Relaxed structures: P21/c As2Se3(010) on Pna21 BiInO3(010)

2 cells of As2Se3(010) on 2 of BiInO3(010), with [100] along [001]; the film is strained by −1.4% and −3.5% in the plane and +1.5% along its normal. The learned potential PET-MAD placed the film on the substrate, for up to three pairs of terminations. DFT then relaxed up to 6 Å on each side of the interface, with the rest of the substrate held and the rest of the film rigid, and the same atoms of each slab alone.

The interface (40 As, 28 Bi, 28 In, 84 O and 60 Se atoms), relaxed in r2SCAN+rVV10:
240
Lattice="0 8.3225 0 -11.9432 0 0 0 0 57.6" pbc="T T F"
O -7.423 7.03 6.958
O -1.451 7.03 6.958
O -7.706 1.939 7.102
O -1.735 1.939 7.102
O -6.171 4.326 7.478
O -0.199 4.326 7.478
Bi -8.881 8.303 7.628
Bi -2.909 8.303 7.628
Bi -8.357 3.946 7.662
Bi -2.385 3.946 7.662
In -11.794 6.371 8.021
In -5.823 6.371 8.021
In -11.836 2.243 8.073
In -5.864 2.243 8.073
O -9.78 6.227 8.617
O -3.809 6.227 8.617
O -11.478 0.245 8.656
O -5.506 0.245 8.656
O -10.026 2.888 8.881
O -4.054 2.888 8.881
O -7.32 3.124 9.549
O -1.349 3.124 9.549
O -8.541 0.262 9.806
O -2.57 0.262 9.806
O -6.823 6.324 9.93
O -0.851 6.324 9.93
In -8.959 2.256 10.618
In -2.987 2.256 10.618
In -8.907 6.462 10.559
In -2.935 6.462 10.559
Bi -6.267 0.025 10.7
Bi -0.295 0.025 10.7
Bi -11.544 4.254 10.678
Bi -5.573 4.254 10.678
O -9.267 4.474 11.317
O -3.295 4.474 11.317
O -10.951 2.202 11.524
O -4.979 2.202 11.524
O -10.646 7.114 11.72
O -4.675 7.114 11.72
O -7.729 7.118 12.339
O -1.757 7.118 12.339
O -7.977 2.22 12.536
O -2.005 2.22 12.536
O -6.25 4.45 12.79
O -0.278 4.45 12.79
Bi -9.308 0.013 13.44
Bi -3.336 0.013 13.44
In -5.972 2.306 13.435
In -0.001 2.306 13.435
Bi -8.607 4.175 13.426
Bi -2.635 4.175 13.426
In -5.971 6.467 13.431
In 0.001 6.467 13.431
O -11.665 0.289 14.076
O -5.694 0.289 14.076
O -9.938 6.381 14.33
O -3.966 6.381 14.33
O -10.186 2.957 14.527
O -4.215 2.957 14.527
O -7.2 2.957 15.148
O -1.229 2.957 15.148
O -6.952 6.381 15.345
O -0.981 6.381 15.345
O -8.68 0.289 15.599
O -2.708 0.289 15.599
Bi -6.322 0.013 16.235
Bi -0.35 0.013 16.235
In -8.958 2.306 16.24
In -2.987 2.306 16.24
Bi -11.593 4.175 16.249
Bi -5.621 4.175 16.249
In -8.957 6.467 16.244
In -2.985 6.467 16.244
O -9.235 4.45 16.885
O -3.264 4.45 16.885
O -10.963 2.22 17.14
O -4.991 2.22 17.14
O -10.714 7.118 17.336
O -4.743 7.118 17.336
O -7.729 7.118 17.957
O -1.757 7.118 17.957
O -7.977 2.22 18.154
O -2.005 2.22 18.154
O -6.25 4.45 18.408
O -0.278 4.45 18.408
Bi -8.607 4.175 19.044
Bi -2.635 4.175 19.044
In -5.971 6.467 19.049
In 0.001 6.467 19.049
Bi -9.308 0.013 19.058
Bi -3.336 0.013 19.058
In -5.972 2.306 19.053
In -0.001 2.306 19.053
O -11.665 0.289 19.694
O -5.694 0.289 19.694
O -9.938 6.381 19.949
O -3.966 6.381 19.949
O -10.186 2.957 20.145
O -4.215 2.957 20.145
O -1.273 2.971 20.734
O -7.223 2.951 20.798
O -1.083 6.385 20.882
O -6.961 6.384 20.988
O -8.672 0.294 21.197
O -2.713 0.297 21.212
Bi -6.385 0.037 21.844
Bi -0.306 0.023 21.774
Bi -11.609 4.213 21.777
Bi -5.645 4.171 21.813
In -2.99 6.501 21.841
In -8.989 2.297 21.935
In -2.976 2.289 21.899
In -8.973 6.449 21.912
O -11.071 2.197 22.536
O -3.245 4.465 22.522
O -9.321 4.415 22.641
O -10.909 6.852 22.588
O -4.993 2.228 22.673
O -4.65 7.199 22.995
O -7.85 7.149 23.604
O -8.066 2.039 23.828
O -1.976 6.694 23.821
O -2.083 2.225 23.866
O -6.304 4.382 23.913
O -0.457 4.424 23.966
In -6.077 2.219 24.482
In -0.035 2.224 24.47
In -11.885 6.473 24.457
Bi -2.637 4.399 24.553
In -6.117 6.383 24.583
O -11.399 0.207 24.764
Bi -8.914 4.177 24.831
Bi -3.597 8.075 24.836
O -5.732 0.214 25.021
Bi -9.281 8.248 25.219
O -10.011 6.184 25.289
O -10.328 2.849 25.469
O -4.246 6.221 25.559
O -4.696 2.885 25.964
Se -7.463 2.182 27.228
Se -7.43 6.453 27.206
Se -1.013 2.099 27.285
Se -1 6.284 27.293
As -5.402 3.525 27.447
As -5.78 7.964 28.126
Se -10.141 4.345 28.244
Se -10.098 0.115 28.27
As -2.542 3.72 28.296
As -2.658 7.862 28.28
As -11.671 1.561 29.259
Se -4.182 2.252 29.251
As -11.713 5.852 29.317
As -8.463 5.67 29.399
Se -4.279 6.448 29.368
As -8.319 2.006 29.464
Se -6.82 0.252 30.202
Se -6.94 4.092 30.169
Se -1.456 0.076 30.274
Se -1.428 4.293 30.318
Se -9.891 4.038 32.206
Se -9.891 8.199 32.206
Se -4.559 4.014 32.524
Se -4.559 8.175 32.524
As -11.589 2.526 33.095
As -11.589 6.687 33.095
Se -7.184 1.855 33.32
As -2.898 2.481 33.346
Se -7.184 6.017 33.32
As -2.898 6.642 33.346
As -8.865 0.405 34.33
As -8.865 4.566 34.33
Se -1.209 3.924 34.355
Se -1.209 8.085 34.355
As -5.625 0.45 34.583
As -5.625 4.611 34.583
Se -10.523 1.934 35.155
Se -10.523 6.095 35.155
Se -3.922 1.959 35.471
Se -3.922 6.12 35.471
Se -7.546 2.125 37.276
Se -7.546 6.286 37.276
Se -0.925 2.159 37.584
Se -0.925 6.32 37.584
As -5.852 3.64 38.169
As -5.852 7.801 38.169
Se -10.252 0.169 38.389
As -2.591 3.684 38.417
Se -10.252 4.33 38.389
As -2.591 7.845 38.417
As -8.566 1.611 39.407
Se -4.282 2.242 39.428
As -8.566 5.772 39.407
Se -4.282 6.403 39.428
As -11.817 1.567 39.653
As -11.817 5.728 39.653
Se -6.902 0.084 40.232
Se -6.902 4.245 40.232
Se -1.572 0.055 40.543
Se -1.572 4.216 40.543
Se -9.891 4.038 42.338
Se -9.891 8.199 42.338
Se -4.559 4.014 42.656
Se -4.559 8.175 42.656
As -11.589 2.526 43.226
As -11.589 6.687 43.226
Se -7.184 1.855 43.452
As -2.898 2.481 43.477
Se -7.184 6.017 43.452
As -2.898 6.642 43.477
As -8.865 0.405 44.462
Se -1.209 3.924 44.487
As -8.865 4.566 44.462
Se -1.209 8.085 44.487
As -5.625 0.45 44.714
As -5.625 4.611 44.714
Se -10.523 1.934 45.287
Se -10.523 6.095 45.287
Se -3.922 1.959 45.603
Se -3.922 6.12 45.603
Se -7.479 2.317 47.473
Se -7.479 6.479 47.473
Se -0.862 2.328 47.685
Se -0.862 6.49 47.685
As -5.778 3.826 48.379
As -5.778 7.987 48.379
As -2.534 3.868 48.531
As -2.534 8.029 48.531
Se -10.17 0.325 48.569
Se -10.17 4.486 48.569
As -8.498 1.776 49.58
Se -4.199 2.408 49.568
As -8.498 5.938 49.58
Se -4.199 6.569 49.568
As -11.778 1.751 49.757
As -11.778 5.913 49.757
Se -6.823 0.246 50.444
Se -6.823 4.407 50.444
Se -1.516 0.224 50.63
Se -1.516 4.385 50.63

The strained slab of P21/c As2Se3(010) alone (40 As and 60 Se atoms), relaxed in r2SCAN+rVV10:
100
Lattice="0 8.3225 0 -11.9432 0 0 0 0 38.4" pbc="T T F"
Se -7.556 2.303 7.49
Se -7.555 6.465 7.491
Se -0.882 2.328 7.679
Se -0.882 6.488 7.68
As -5.856 3.803 8.345
As -5.855 7.965 8.344
Se -10.212 0.333 8.528
As -2.583 3.835 8.535
Se -10.212 4.494 8.528
As -2.583 7.997 8.534
As -8.557 1.771 9.599
Se -4.248 2.404 9.577
As -8.557 5.932 9.599
Se -4.248 6.565 9.576
As -11.792 1.726 9.74
As -11.792 5.887 9.741
Se -6.875 0.236 10.413
Se -6.876 4.397 10.414
Se -1.572 0.235 10.632
Se -1.572 4.396 10.633
Se -9.929 4.021 12.503
Se -9.929 8.182 12.503
Se -4.597 3.997 12.821
Se -4.597 8.158 12.821
As -11.627 2.509 13.391
As -11.627 6.67 13.391
Se -7.222 1.839 13.617
As -2.936 2.464 13.642
Se -7.222 6 13.617
As -2.936 6.625 13.642
As -8.903 0.388 14.627
As -8.903 4.549 14.627
Se -1.247 3.907 14.652
Se -1.247 8.068 14.652
As -5.663 0.433 14.879
As -5.663 4.594 14.879
Se -10.561 1.917 15.451
Se -10.561 6.078 15.451
Se -3.961 1.942 15.768
Se -3.961 6.103 15.768
Se -7.584 2.108 17.572
Se -7.584 6.269 17.572
Se -0.963 2.142 17.88
Se -0.963 6.303 17.88
As -5.89 3.623 18.466
As -5.89 7.784 18.466
Se -10.29 0.152 18.685
As -2.629 3.667 18.714
Se -10.29 4.313 18.685
As -2.629 7.828 18.714
As -8.604 1.594 19.703
Se -4.32 2.225 19.725
As -8.604 5.755 19.703
Se -4.32 6.386 19.725
As -11.855 1.55 19.949
As -11.855 5.711 19.949
Se -6.941 0.067 20.529
Se -6.941 4.228 20.529
Se -1.61 0.038 20.839
Se -1.61 4.199 20.839
Se -9.929 4.021 22.634
Se -9.929 8.182 22.634
Se -4.597 3.997 22.952
Se -4.597 8.158 22.952
As -11.627 2.509 23.523
As -11.627 6.67 23.523
Se -7.222 1.839 23.748
Se -7.222 6 23.748
As -2.936 2.464 23.774
As -2.936 6.625 23.774
As -8.903 0.388 24.758
Se -1.247 3.907 24.783
As -8.903 4.549 24.758
Se -1.247 8.068 24.783
As -5.663 0.433 25.011
As -5.663 4.594 25.011
Se -10.561 1.917 25.583
Se -10.561 6.078 25.583
Se -3.961 1.942 25.899
Se -3.961 6.103 25.899
Se -7.517 2.3 27.77
Se -7.517 6.462 27.77
Se -0.9 2.311 27.981
Se -0.9 6.473 27.981
As -5.816 3.809 28.675
As -5.816 7.97 28.675
As -2.572 3.851 28.827
As -2.572 8.012 28.827
Se -10.208 0.308 28.865
Se -10.208 4.469 28.865
As -8.537 1.759 29.877
Se -4.237 2.391 29.864
As -8.537 5.921 29.877
Se -4.237 6.552 29.864
As -11.816 1.734 30.054
As -11.816 5.896 30.054
Se -6.861 0.229 30.74
Se -6.861 4.39 30.74
Se -1.554 0.207 30.927
Se -1.554 4.368 30.927
